Relaxed surfaces of Ta3Nb4N8 (P-6m2)

Miller indices refer to the conventional cell with roughly a = 3.0 Å, c = 21.2 Å. A slab's termination, or an adsorbate's site, needn't be the most stable one. Unless it was free, the lattice is the bulk crystal's, which may come from another functional.

A (10-15) slab (40 N, 20 Nb and 15 Ta atoms), relaxed in r2SCAN with the first 26 atoms held:
75
Lattice="2.9624 0 0 1.4812 24.7235 0 0 0 25.2512" pbc="T T F"
N 1.481 9.735 11.135
Nb 2.962 11.371 11.127
N 2.962 4.898 11.2
N 1.481 19.738 11.204
Ta 2.962 21.415 11.222
Nb 1.481 7.594 11.836
N 2.962 6.07 11.912
N 2.962 15.954 11.908
Ta 1.481 17.624 11.922
N 1.481 1.233 11.977
Nb 2.962 2.93 12.007
N 1.481 12.18 12.619
Ta 2.962 13.833 12.622
N 1.481 22.181 12.686
Nb 2.962 23.878 12.716
N 2.962 8.404 13.328
Nb 1.481 10.039 13.32
N 1.481 3.567 13.394
N 2.962 18.407 13.397
Ta 1.481 20.084 13.415
Nb 2.962 6.263 14.03
N 1.481 4.739 14.105
N 1.481 14.623 14.102
Ta 2.962 16.293 14.115
Nb 1.481 1.599 14.2
N 1.481 24.626 14.17
N 2.962 9.021 7.301
Nb 1.481 10.228 7.495
N 1.481 3.873 7.678
Nb 2.962 5.257 7.669
N 2.962 18.613 7.664
Ta 1.481 20.051 7.65
N 1.481 15.007 8.309
Ta 2.962 16.441 8.319
N 2.962 0.188 8.423
Nb 1.481 1.696 8.392
N 1.481 6.261 8.825
N 2.962 11.194 8.942
Nb 1.481 12.792 8.919
N 2.962 21.067 8.988
Ta 1.481 22.765 8.993
N 1.481 7.393 9.641
Nb 2.962 8.937 9.608
N 2.962 2.526 9.798
Nb 1.481 4.212 9.832
N 1.481 17.276 9.757
Ta 2.962 18.942 9.785
N 2.962 13.515 10.423
Nb 2.962 0.474 10.536
Ta 1.481 15.18 10.451
N 2.962 23.471 10.477
N 2.962 10.871 14.82
Ta 1.481 12.524 14.796
N 2.962 20.845 14.876
Nb 1.481 22.552 14.904
N 1.481 7.062 15.512
Nb 2.962 8.738 15.48
N 2.962 2.219 15.592
N 1.481 17.076 15.551
Ta 2.962 18.764 15.564
N 2.962 13.252 16.247
N 2.962 3.386 16.266
Nb 1.481 4.858 16.306
Ta 1.481 14.948 16.359
N 2.962 23.129 16.361
Nb 2.962 0.222 16.741
N 1.481 9.526 16.927
Ta 2.962 11.196 16.928
N 1.481 19.475 16.974
Nb 2.962 21.199 17.04
N 2.962 5.969 17.527
N 2.962 15.915 17.55
Nb 1.481 7.388 17.573
Ta 1.481 17.463 17.673
N 1.481 0.708 17.799

A (10-16) slab (40 N, 20 Nb and 15 Ta atoms), relaxed in r2SCAN with the first 29 atoms held:
75
Lattice="2.9624 0 0 0 26.1468 0 0 0 25.3183" pbc="T T F"
N 0 17.237 10.821
Ta 1.481 18.907 10.98
N 1.481 13.408 11.206
Ta 0 15.07 11.359
N 0 0.939 11.647
N 0 9.587 11.598
Ta 1.481 11.234 11.739
N 1.481 5.765 11.988
Nb 0 7.395 12.117
N 1.481 23.369 12.114
Nb 0 25.058 12.286
N 0 2.048 12.454
Nb 1.481 3.573 12.507
N 0 19.547 12.503
Nb 1.481 21.235 12.675
N 1.481 15.726 12.895
Ta 0 17.397 13.053
N 0 11.897 13.28
Ta 1.481 13.56 13.433
N 1.481 8.077 13.671
N 1.481 25.576 13.721
Ta 0 9.723 13.813
N 0 4.254 14.061
Nb 1.481 5.885 14.191
N 0 21.859 14.187
Nb 1.481 23.547 14.359
N 1.481 0.537 14.528
Nb 0 2.062 14.581
N 1.481 18.036 14.577
N 0 12.675 7.552
Ta 1.481 14.062 7.694
N 1.481 8.914 7.921
N 1.481 0.191 8.049
Nb 0 10.388 8.016
Nb 0 1.575 8.144
N 0 5.487 8.073
Nb 1.481 6.695 8.329
N 0 22.631 8.475
Nb 1.481 24.115 8.578
N 1.481 18.834 8.847
Ta 0 20.327 8.967
N 0 14.938 9.137
Ta 1.481 16.613 9.257
N 1.481 2.499 9.364
N 1.481 11.1 9.547
Ta 0 12.737 9.714
N 0 7.343 9.953
Nb 1.481 8.947 10.067
N 0 24.834 10.053
Nb 1.481 0.368 10.222
N 1.481 3.574 10.253
Nb 0 5.112 10.356
N 1.481 21.026 10.436
Nb 0 22.722 10.611
Nb 0 19.73 14.748
N 0 14.224 14.968
Ta 1.481 15.892 15.102
N 1.481 10.404 15.314
Ta 0 12.081 15.471
N 0 6.528 15.696
N 0 24.061 15.797
Ta 1.481 8.188 15.931
N 1.481 2.677 16.089
Nb 0 4.352 16.191
N 1.481 20.179 16.254
N 0 25.256 16.451
Nb 1.481 0.548 16.587
N 0 16.474 16.557
Nb 1.481 18.205 16.769
Nb 0 21.982 16.756
N 1.481 12.707 16.953
Ta 0 14.421 17.128
N 0 9.073 17.201
Ta 1.481 10.598 17.445
N 1.481 22.4 17.845
